Relaxed point defects in CdBe4Te5 (I-4m2)

Each is one defect in a periodic cell, named by the atoms that it adds and removes. Nearby atoms may have rearranged, and its site needn't be the most stable one. Unless it was free, the lattice is the bulk crystal's, which may come from another functional.

Si in place of one Te atom (Be36Cd9SiTe44, charge +1, atomic moments summing to 0.6 μB), relaxed in r2SCAN+rVV10:
90
Lattice="12.2219 0 0 0 12.2219 0 6.1109 6.1109 14.8058" pbc="T T T"
Cd 4.057 4.062 0.005
Cd 8.153 4.062 0.009
Cd 4.058 8.131 0.013
Cd 8.141 8.142 0.022
Cd 12.211 8.138 0.004
Cd 4.062 12.205 0.004
Cd 8.147 12.209 0.004
Te 4.08 2.02 1.897
Te 8.161 2.016 1.906
Te 12.227 2.014 1.871
Te 4.074 6.098 1.911
Te 8.156 6.103 1.914
Te 12.222 6.1 1.897
Te 4.079 10.168 1.893
Te 8.167 10.186 1.909
Te 12.227 10.172 1.892
Be 2.033 1.992 3.23
Be 10.211 1.999 3.241
Be 2.036 6.113 3.245
Be 2.046 10.169 3.241
Be 6.122 10.173 3.247
Be 6.12 2.022 3.256
Be 6.117 6.104 3.266
Be 10.196 6.117 3.251
Be 10.209 10.187 3.264
Te 6.117 4.061 4.647
Te 2.043 8.136 4.645
Te 6.115 8.143 4.645
Te 2.044 12.204 4.642
Te 6.128 12.207 4.638
Te 2.05 4.026 4.656
Te 10.177 4.032 4.664
Te 10.187 8.143 4.65
Te 10.221 12.23 4.676
Be 12.227 4.443 5.792
Be 4.084 8.142 6.029
Be 8.146 8.147 6.033
Be 12.228 8.165 6.005
Be 4.091 12.212 6.01
Be 8.164 12.225 6.027
Be 4.098 4.066 6.051
Be 8.133 4.066 6.06
Be 12.283 12.261 6.074
Te 4.078 6.106 7.411
Te 8.143 6.11 7.411
Te 4.075 10.181 7.399
Te 8.146 10.186 7.405
Te 12.221 10.184 7.42
Te 4.071 14.241 7.399
Te 8.151 14.25 7.418
Te 12.217 6.133 7.451
Si 12.181 13.858 7.701
Be 14.214 14.235 8.69
Be 10.254 14.28 8.726
Be 6.111 6.111 8.797
Be 10.152 6.107 8.816
Be 14.284 6.102 8.807
Be 6.109 10.178 8.783
Be 10.177 10.182 8.794
Be 14.265 10.167 8.788
Be 6.116 14.257 8.788
Te 14.214 12.216 10.15
Te 14.224 16.258 10.135
Te 6.106 8.148 10.173
Te 14.252 8.142 10.179
Te 10.18 8.15 10.179
Te 6.101 12.218 10.16
Te 10.189 12.218 10.171
Te 6.101 16.293 10.169
Te 10.178 16.285 10.169
Be 16.283 16.284 11.543
Be 8.139 8.146 11.563
Be 12.216 8.141 11.574
Be 16.294 8.144 11.559
Be 8.129 12.237 11.562
Be 12.207 12.219 11.581
Be 16.3 12.244 11.552
Be 8.144 16.296 11.561
Be 12.212 16.289 11.56
Te 8.135 6.106 12.914
Te 12.217 6.1 12.921
Te 16.284 6.096 12.9
Te 8.142 10.192 12.9
Te 12.214 10.179 12.926
Te 16.279 10.199 12.888
Te 8.134 14.262 12.921
Te 12.21 14.257 12.931
Te 16.278 14.261 12.914
Cd 18.321 10.18 14.787
Cd 18.322 18.301 14.799

Si in place of one Te atom (Be72Cd18SiTe89, charge -2), relaxed in r2SCAN+rVV10:
180
Lattice="-12.2219 -12.2219 0 -2.037 -10.1849 14.8058 -16.2958 8.1479 0" pbc="T T T"
Cd -16.292 -4.095 -0.001
Cd -12.22 -4.113 0.013
Cd -16.302 0 -0.001
Cd -16.299 4.116 0.013
Cd -12.225 -11.838 0.228
Cd -12.223 -8.528 0.228
Te -16.283 -10.178 1.89
Te -24.459 -6.093 1.882
Te -20.369 -6.11 1.88
Te -16.281 -6.13 1.883
Te -12.219 -6.13 1.871
Te -8.162 -6.119 1.881
Te -24.455 -2.034 1.891
Te -20.362 -2.035 1.879
Te -16.288 -2.044 1.879
Te -12.219 -2.04 1.875
Te -8.149 -2.042 1.877
Te -4.061 -2.023 1.884
Te -20.372 2.047 1.878
Te -16.301 2.045 1.877
Te -8.155 2.037 1.879
Te -12.231 2.051 1.878
Te -16.296 6.133 1.873
Si -12.221 -10.183 2.064
Be -14.121 -10.183 3.13
Be -10.32 -10.183 3.129
Be -18.319 -10.182 3.216
Be -26.515 -6.106 3.242
Be -22.418 -6.102 3.226
Be -18.32 -6.112 3.227
Be -14.222 -6.111 3.241
Be -10.218 -6.111 3.241
Be -6.123 -6.112 3.228
Be -22.419 -2.035 3.217
Be -18.326 -2.037 3.236
Be -14.25 -2.038 3.24
Be -10.186 -2.035 3.238
Be -6.102 -2.03 3.228
Be -2.003 -2.036 3.243
Be -18.334 2.038 3.239
Be -14.268 2.041 3.241
Be -10.192 2.044 3.233
Te -18.332 -12.217 4.626
Te -14.258 -12.217 4.618
Te -10.185 -12.214 4.618
Te -26.481 -8.152 4.632
Te -14.26 -8.15 4.618
Te -10.184 -8.151 4.616
Te -22.412 -8.141 4.624
Te -18.33 -8.145 4.624
Te -6.116 -8.147 4.623
Te -22.41 -4.071 4.626
Te -18.332 -4.074 4.628
Te -14.258 -4.067 4.634
Te -10.183 -4.065 4.63
Te -6.114 -4.071 4.621
Te -2.041 -4.082 4.634
Te -18.334 -0.001 4.63
Te -14.259 0.001 4.63
Te -10.186 0.007 4.626
Be -20.365 -12.22 6.012
Be -16.272 -12.231 6
Be -12.22 -12.228 5.986
Be -28.518 -8.152 6.018
Be -24.449 -8.153 6.017
Be -20.367 -8.145 6.006
Be -16.271 -8.14 6.002
Be -12.22 -8.143 5.985
Be -8.172 -8.14 6.002
Be -24.468 -4.079 6.003
Be -20.375 -4.072 6.011
Be -16.29 -4.068 6.018
Be -12.219 -4.069 6.017
Be -8.149 -4.07 6.015
Be -4.076 -4.082 6.016
Be -20.378 -0.001 6.011
Be -16.295 0 6.021
Be -12.221 0.001 6.019
Te -16.297 -14.264 7.399
Te -12.219 -14.26 7.396
Te -24.44 -10.188 7.407
Te -20.363 -10.182 7.397
Te -16.293 -10.186 7.389
Te -12.221 -10.186 7.381
Te -8.152 -10.184 7.392
Te -24.445 -6.115 7.398
Te -20.373 -6.113 7.396
Te -16.294 -6.107 7.399
Te -12.218 -6.11 7.394
Te -8.15 -6.107 7.4
Te -4.078 -6.117 7.403
Te -20.378 -2.036 7.398
Te -16.296 -2.035 7.406
Te -12.221 -2.033 7.406
Te -8.145 -2.033 7.403
Te -16.297 2.034 7.406
Be -18.328 -14.265 8.789
Be -14.254 -14.262 8.778
Be -10.187 -14.264 8.785
Be -26.48 -10.19 8.794
Be -22.4 -10.186 8.788
Be -18.321 -10.185 8.781
Be -14.25 -10.186 8.77
Be -10.191 -10.185 8.772
Be -6.122 -10.182 8.786
Be -22.412 -6.114 8.786
Be -18.33 -6.105 8.781
Be -14.251 -6.107 8.781
Be -10.187 -6.109 8.786
Be -6.116 -6.115 8.791
Be -2.039 -6.118 8.792
Be -18.338 -2.034 8.787
Be -14.257 -2.033 8.796
Be -10.182 -2.035 8.792
Te -18.329 -16.298 10.174
Te -14.26 -16.291 10.161
Te -26.485 -12.222 10.179
Te -22.408 -12.219 10.178
Te -18.33 -12.222 10.171
Te -14.256 -12.219 10.165
Te -10.186 -12.219 10.167
Te -26.482 -8.15 10.173
Te -22.405 -8.151 10.176
Te -10.182 -8.15 10.17
Te -18.331 -8.147 10.168
Te -14.257 -8.15 10.164
Te -6.107 -8.149 10.175
Te -22.407 -4.076 10.168
Te -18.335 -4.076 10.165
Te -14.262 -4.076 10.172
Te -10.183 -4.071 10.177
Te -18.335 -0.004 10.167
Be -20.363 -16.303 11.569
Be -16.289 -16.317 11.576
Be -12.227 -16.317 11.573
Be -28.521 -12.221 11.593
Be -24.451 -12.221 11.572
Be -20.368 -12.224 11.567
Be -16.29 -12.225 11.565
Be -12.22 -12.226 11.564
Be -8.147 -12.217 11.562
Be -24.448 -8.153 11.569
Be -20.367 -8.145 11.57
Be -16.291 -8.14 11.564
Be -12.219 -8.143 11.559
Be -8.142 -8.148 11.565
Be -4.075 -8.148 11.593
Be -20.369 -4.052 11.575
Be -16.3 -4.051 11.576
Be -12.225 -4.066 11.566
Te -16.218 -18.328 12.934
Te -12.309 -18.326 12.931
Te -24.477 -14.258 12.928
Te -20.378 -14.26 12.924
Te -16.289 -14.258 12.918
Te -12.232 -14.26 12.915
Te -8.151 -14.257 12.916
Te -24.481 -10.185 12.929
Te -20.385 -10.187 12.923
Te -16.297 -10.182 12.916
Te -12.214 -10.181 12.915
Te -8.121 -10.185 12.922
Te -3.991 -10.191 12.933
Te -20.364 -6.109 12.918
Te -16.306 -6.109 12.918
Te -12.219 -6.109 12.919
Te -8.116 -6.114 12.927
Te -16.389 -2.04 12.932
Cd -18.26 -18.36 14.794
Cd -10.273 -18.356 14.796
Cd -22.434 -14.256 14.799
Cd -10.194 -14.273 14.802
Cd -26.566 -14.224 14.793
Cd -6.111 -14.238 14.804
Cd -22.441 -10.179 14.801
Cd -14.254 -10.18 14.802
Cd -10.162 -10.187 14.795
Cd -6.037 -10.155 14.793
Cd -14.265 -6.085 14.803
Cd -10.166 -6.112 14.796

Si in place of one Te atom (Be72Cd18SiTe89), relaxed in r2SCAN+rVV10:
180
Lattice="-12.2219 -12.2219 0 -2.037 -10.1849 14.8058 -16.2958 8.1479 0" pbc="T T T"
Cd -12.223 -11.64 0.004
Cd -12.223 -8.726 0.006
Cd -20.367 -8.148 0.002
Cd -12.224 -4.368 0.035
Cd -20.381 -4.068 0
Cd -8.148 -4.083 0.004
Cd -4.081 -4.054 0.005
Cd -16.303 -4.029 0.012
Cd -12.226 -0.123 0.016
Cd -20.381 0.006 -0.001
Cd -16.303 0.131 0.014
Cd -12.222 4.037 0.013
Cd -16.3 4.375 0.035
Te -12.222 -2.212 1.85
Te -16.295 2.218 1.848
Te -16.287 -10.172 1.896
Te -12.219 -6.503 1.861
Te -24.445 -6.116 1.877
Te -20.369 -6.108 1.885
Te -16.293 -6.097 1.875
Te -8.147 -6.131 1.883
Te -24.451 -2.045 1.894
Te -20.369 -2.029 1.885
Te -16.296 -1.963 1.862
Te -8.148 -2.042 1.882
Te -4.076 -2.008 1.886
Te -20.37 2.05 1.881
Te -12.22 1.97 1.864
Te -8.147 2.035 1.886
Te -16.297 6.509 1.865
Si -12.221 -10.186 2.253
Be -18.327 -10.179 3.238
Be -14.218 -10.181 3.229
Be -10.223 -10.185 3.227
Be -14.261 -6.188 3.238
Be -10.18 -6.197 3.244
Be -22.408 -6.109 3.24
Be -18.328 -6.105 3.238
Be -6.11 -6.111 3.242
Be -26.476 -6.029 3.241
Be -14.256 -2.059 3.218
Be -10.191 -2.079 3.228
Be -22.411 -2.036 3.237
Be -18.326 -2.014 3.233
Be -6.112 -2.029 3.243
Be -2.042 -1.947 3.246
Be -10.188 2.021 3.235
Be -18.325 2.087 3.225
Be -14.26 2.067 3.217
Te -18.338 -12.216 4.635
Te -22.411 -8.154 4.622
Te -26.492 -8.108 4.601
Te -18.336 -8.141 4.633
Te -6.106 -8.146 4.634
Te -22.402 -4.073 4.634
Te -18.324 -4.06 4.619
Te -14.247 -4.109 4.597
Te -10.199 -4.123 4.606
Te -6.113 -4.07 4.626
Te -2.025 -4.02 4.607
Te -18.32 0.034 4.611
Te -14.257 0.005 4.594
Te -10.195 -0.026 4.613
Te -14.279 -12.191 4.676
Te -10.169 -12.198 4.674
Te -14.275 -8.166 4.672
Te -10.168 -8.176 4.675
Be -20.378 -12.232 6.012
Be -16.315 -12.212 6.045
Be -12.223 -12.216 6.041
Be -16.313 -8.153 6.041
Be -8.128 -8.154 6.043
Be -28.515 -8.133 6.007
Be -24.447 -8.129 6.005
Be -20.373 -8.148 6.017
Be -12.222 -8.149 6.041
Be -24.425 -4.069 6.043
Be -20.36 -4.068 6.014
Be -16.287 -4.086 6.001
Be -12.223 -4.087 6.005
Be -8.153 -4.089 6.006
Be -4.069 -4.052 6.006
Be -20.357 0.014 6.008
Be -16.286 0.002 5.998
Be -12.226 0.004 6.002
Te -16.3 -14.257 7.413
Te -12.22 -14.258 7.413
Te -24.444 -10.175 7.383
Te -20.373 -10.191 7.4
Te -16.31 -10.182 7.43
Te -12.226 -10.183 7.428
Te -8.138 -10.187 7.424
Te -24.44 -6.112 7.414
Te -20.367 -6.107 7.399
Te -16.298 -6.106 7.407
Te -12.226 -6.108 7.412
Te -8.144 -6.108 7.408
Te -4.063 -6.095 7.387
Te -20.357 -2.029 7.393
Te -16.282 -2.038 7.379
Te -12.219 -2.042 7.38
Te -8.153 -2.049 7.395
Te -16.287 2.043 7.381
Be -18.337 -14.269 8.794
Be -14.259 -14.26 8.796
Be -10.183 -14.265 8.8
Be -26.474 -10.182 8.774
Be -22.407 -10.177 8.784
Be -18.343 -10.188 8.808
Be -14.266 -10.184 8.812
Be -10.183 -10.187 8.807
Be -6.096 -10.182 8.791
Be -22.396 -6.106 8.796
Be -18.334 -6.109 8.793
Be -14.263 -6.103 8.799
Be -10.184 -6.109 8.794
Be -6.101 -6.105 8.782
Be -2.027 -6.112 8.776
Be -18.319 -2.031 8.776
Be -14.25 -2.038 8.773
Be -10.187 -2.038 8.782
Te -26.467 -12.221 10.148
Te -18.326 -16.304 10.179
Te -14.256 -16.301 10.172
Te -22.403 -12.218 10.166
Te -18.334 -12.233 10.185
Te -14.264 -12.227 10.191
Te -10.187 -12.231 10.188
Te -26.482 -8.159 10.178
Te -22.4 -8.141 10.179
Te -18.337 -8.143 10.188
Te -14.267 -8.137 10.189
Te -10.188 -8.146 10.183
Te -6.111 -8.143 10.16
Te -22.395 -4.065 10.18
Te -18.329 -4.067 10.169
Te -14.263 -4.061 10.178
Te -10.185 -4.07 10.175
Te -18.325 0.004 10.159
Be -28.487 -12.219 11.545
Be -4.09 -8.144 11.549
Be -20.366 -16.296 11.568
Be -16.284 -16.306 11.576
Be -12.226 -16.307 11.574
Be -24.44 -12.221 11.557
Be -20.37 -12.222 11.573
Be -16.295 -12.231 11.59
Be -12.228 -12.231 11.585
Be -8.141 -12.219 11.569
Be -24.442 -8.149 11.568
Be -20.365 -8.136 11.587
Be -16.304 -8.137 11.59
Be -12.226 -8.146 11.577
Be -8.143 -8.145 11.563
Be -20.356 -4.06 11.575
Be -16.302 -4.061 11.574
Be -12.223 -4.069 11.57
Te -16.276 -18.353 12.928
Te -12.246 -18.355 12.925
Te -24.456 -14.253 12.919
Te -20.374 -14.259 12.925
Te -16.287 -14.284 12.944
Te -12.237 -14.285 12.939
Te -8.149 -14.258 12.921
Te -24.452 -10.186 12.916
Te -20.373 -10.178 12.928
Te -16.3 -10.184 12.934
Te -12.228 -10.191 12.929
Te -8.14 -10.182 12.919
Te -4.054 -10.159 12.925
Te -20.361 -6.082 12.941
Te -16.311 -6.082 12.943
Te -12.225 -6.108 12.926
Te -8.145 -6.111 12.92
Te -16.318 -2.012 12.923
Cd -18.324 -18.331 14.803
Cd -26.499 -14.254 14.802
Cd -26.494 -10.208 14.799
Cd -10.179 -10.184 14.804
Cd -6.099 -10.154 14.802

Si in place of one Te atom (Be72Cd18SiTe89, charge -1, atomic moments summing to 0.5 μB), relaxed in r2SCAN+rVV10:
180
Lattice="-12.2219 -12.2219 0 -2.037 -10.1849 14.8058 -16.2958 8.1479 0" pbc="T T T"
Cd -12.22 -4.227 0.033
Cd -16.292 -4.079 0.004
Cd -8.155 -4.087 0.001
Cd -4.073 -4.057 0.002
Cd -20.39 0.003 -0.001
Cd -16.301 0.042 0.009
Cd -12.22 -0.044 0.007
Cd -12.229 4.079 0.005
Cd -16.298 4.227 0.032
Cd -12.225 -11.713 0.116
Cd -12.222 -8.657 0.113
Te -12.22 -6.317 1.84
Te -16.295 6.314 1.839
Te -16.286 -10.182 1.901
Te -24.446 -6.102 1.88
Te -20.368 -6.112 1.883
Te -16.29 -6.12 1.878
Te -8.152 -6.123 1.88
Te -12.219 -2.111 1.86
Te -24.451 -2.036 1.9
Te -20.362 -2.037 1.884
Te -16.289 -2.016 1.877
Te -8.149 -2.041 1.883
Te -4.072 -2.02 1.882
Te -20.37 2.044 1.882
Te -12.228 2.014 1.877
Te -8.154 2.036 1.885
Te -16.298 2.112 1.858
Si -12.22 -10.183 2.179
Be -18.324 -10.184 3.229
Be -14.173 -10.185 3.193
Be -10.267 -10.182 3.192
Be -14.234 -6.152 3.231
Be -10.206 -6.151 3.232
Be -26.503 -6.069 3.231
Be -22.411 -6.107 3.236
Be -18.324 -6.111 3.235
Be -6.117 -6.111 3.236
Be -22.413 -2.036 3.23
Be -18.326 -2.033 3.238
Be -14.248 -2.048 3.235
Be -10.19 -2.05 3.236
Be -6.106 -2.036 3.236
Be -2.014 -1.994 3.231
Be -14.268 2.05 3.235
Be -10.191 2.034 3.238
Be -18.327 2.054 3.235
Te -18.333 -12.222 4.63
Te -14.271 -12.211 4.647
Te -10.174 -12.209 4.644
Te -14.27 -8.158 4.647
Te -10.175 -8.156 4.648
Te -26.492 -8.13 4.615
Te -22.411 -8.147 4.627
Te -18.333 -8.145 4.63
Te -6.113 -8.146 4.63
Te -22.408 -4.075 4.633
Te -18.331 -4.072 4.628
Te -14.25 -4.091 4.613
Te -10.196 -4.09 4.615
Te -6.111 -4.073 4.629
Te -2.029 -4.053 4.615
Te -18.329 0.01 4.623
Te -14.261 0.002 4.617
Te -10.19 -0.007 4.627
Be -20.368 -12.226 6.016
Be -16.291 -12.228 6.021
Be -12.22 -12.225 6.008
Be -28.519 -8.148 6.015
Be -24.452 -8.138 6.01
Be -20.369 -8.148 6.015
Be -16.29 -8.146 6.021
Be -12.222 -8.145 6.01
Be -8.153 -8.146 6.022
Be -24.45 -4.079 6.022
Be -20.37 -4.072 6.017
Be -16.287 -4.08 6.01
Be -12.222 -4.079 6.012
Be -8.155 -4.082 6.009
Be -4.067 -4.07 6.011
Be -20.37 0.001 6.012
Be -16.294 -0.001 6.015
Be -12.226 0 6.016
Te -16.295 -14.264 7.406
Te -12.22 -14.263 7.402
Te -24.446 -10.18 7.395
Te -20.37 -10.186 7.402
Te -16.295 -10.187 7.406
Te -12.222 -10.186 7.397
Te -8.148 -10.188 7.405
Te -24.445 -6.114 7.411
Te -20.37 -6.112 7.402
Te -16.295 -6.109 7.404
Te -12.221 -6.107 7.406
Te -8.145 -6.109 7.404
Te -4.07 -6.112 7.397
Te -20.368 -2.034 7.401
Te -16.288 -2.039 7.397
Te -12.222 -2.041 7.397
Te -8.15 -2.044 7.401
Te -16.294 2.034 7.4
Be -18.329 -14.271 8.792
Be -14.254 -14.264 8.789
Be -10.189 -14.265 8.795
Be -26.479 -10.189 8.79
Be -22.408 -10.181 8.788
Be -18.328 -10.188 8.788
Be -14.253 -10.185 8.786
Be -10.188 -10.189 8.785
Be -6.113 -10.181 8.788
Be -22.405 -6.11 8.794
Be -18.33 -6.106 8.789
Be -14.257 -6.106 8.792
Be -10.183 -6.111 8.789
Be -6.109 -6.113 8.788
Be -2.035 -6.114 8.79
Be -18.328 -2.036 8.788
Be -14.254 -2.036 8.79
Be -10.186 -2.041 8.788
Te -18.327 -16.305 10.18
Te -14.258 -16.297 10.173
Te -26.477 -12.223 10.168
Te -22.404 -12.221 10.17
Te -18.33 -12.227 10.175
Te -14.258 -12.222 10.173
Te -10.184 -12.224 10.178
Te -26.484 -8.156 10.179
Te -10.185 -8.151 10.172
Te -22.402 -8.147 10.18
Te -18.331 -8.148 10.172
Te -14.262 -8.147 10.176
Te -6.11 -8.147 10.169
Te -22.401 -4.069 10.176
Te -18.332 -4.074 10.174
Te -14.261 -4.069 10.179
Te -10.183 -4.075 10.178
Te -18.329 -0.001 10.169
Be -20.365 -16.302 11.571
Be -16.284 -16.308 11.583
Be -12.229 -16.309 11.582
Be -28.502 -12.222 11.578
Be -24.445 -12.223 11.564
Be -20.368 -12.223 11.568
Be -16.291 -12.227 11.574
Be -12.223 -12.228 11.571
Be -8.143 -12.219 11.567
Be -24.445 -8.152 11.57
Be -20.363 -8.142 11.575
Be -16.296 -8.142 11.574
Be -12.221 -8.149 11.566
Be -8.144 -8.149 11.563
Be -4.084 -8.149 11.576
Be -20.361 -4.06 11.582
Be -16.303 -4.061 11.582
Be -12.223 -4.071 11.57
Te -16.242 -18.341 12.932
Te -12.278 -18.34 12.932
Te -24.463 -14.258 12.923
Te -20.375 -14.259 12.923
Te -16.285 -14.261 12.932
Te -12.234 -14.263 12.928
Te -8.15 -14.258 12.92
Te -24.464 -10.188 12.922
Te -20.376 -10.185 12.925
Te -16.298 -10.184 12.926
Te -12.219 -10.188 12.923
Te -8.13 -10.184 12.921
Te -4.02 -10.178 12.934
Te -20.359 -6.105 12.929
Te -16.308 -6.107 12.93
Te -12.222 -6.113 12.922
Te -8.132 -6.115 12.924
Te -16.354 -2.03 12.933
Cd -18.287 -18.359 14.797
Cd -10.233 -18.357 14.798
Cd -22.424 -14.258 14.802
Cd -26.531 -14.233 14.798
Cd -10.169 -10.187 14.802
Cd -6.067 -10.157 14.798
Cd -10.173 -6.113 14.802
